Relaxed point defects in HfTe (P-6m2)

Each is one defect in a periodic cell, named by the atoms that it adds and removes. Nearby atoms may have rearranged, and its site needn't be the most stable one. Unless it was free, the lattice is the bulk crystal's, which may come from another functional.

One interstitial O atom (Hf27OTe27), relaxed in r2SCAN with the lattice free:
55
Lattice="5.6442 9.7761 0 5.6443 -9.7761 0 0 0 -11.5578" pbc="T T T"
Hf 3.776 -6.527 -11.54
Hf 5.637 -3.263 -11.54
Hf 1.88 -3.243 -11.54
Hf 0.047 0.027 -11.54
Hf 3.713 0.027 -11.54
Hf 7.524 0.006 -11.54
O 1.88 1.085 -11.54
Hf 1.88 3.202 -11.54
Hf 5.629 3.249 -11.54
Hf 3.768 6.513 -11.54
Te 7.524 -4.354 -9.62
Te 3.76 -4.347 -9.617
Te 5.636 -1.083 -9.62
Te 9.413 -1.083 -9.62
Te 7.524 2.173 -9.617
Te 5.644 5.429 -9.617
Te 5.579 -7.568 -9.526
Te 1.88 -1.161 -9.526
Te 3.825 2.208 -9.526
Hf 7.524 -6.514 -7.678
Hf 5.653 -3.254 -7.694
Hf 9.396 -3.254 -7.694
Hf 3.765 -0.003 -7.678
Hf 7.524 -0.012 -7.694
Hf 11.284 -0.003 -7.678
Hf 5.672 3.274 -7.669
Hf 9.377 3.274 -7.669
Hf 7.524 6.483 -7.669
Te 5.635 -7.6 -5.761
Te 3.781 -4.335 -5.761
Te 7.524 -4.341 -5.761
Te 1.88 -1.096 -5.761
Te 5.647 -1.09 -5.761
Te 9.402 -1.09 -5.761
Te 7.524 2.149 -5.761
Te 3.769 2.176 -5.761
Te 5.624 5.441 -5.761
Hf 5.672 3.274 -3.853
Hf 9.377 3.274 -3.853
Hf 7.524 6.483 -3.853
Hf 7.524 -6.514 -3.844
Hf 5.653 -3.254 -3.828
Hf 9.396 -3.254 -3.828
Hf 3.765 -0.003 -3.844
Hf 7.524 -0.012 -3.828
Hf 11.284 -0.003 -3.844
Te 5.579 -7.568 -1.996
Te 1.88 -1.161 -1.996
Te 3.825 2.208 -1.996
Te 7.524 -4.354 -1.902
Te 3.76 -4.347 -1.905
Te 5.636 -1.083 -1.902
Te 9.413 -1.083 -1.902
Te 7.524 2.173 -1.905
Te 5.644 5.429 -1.905
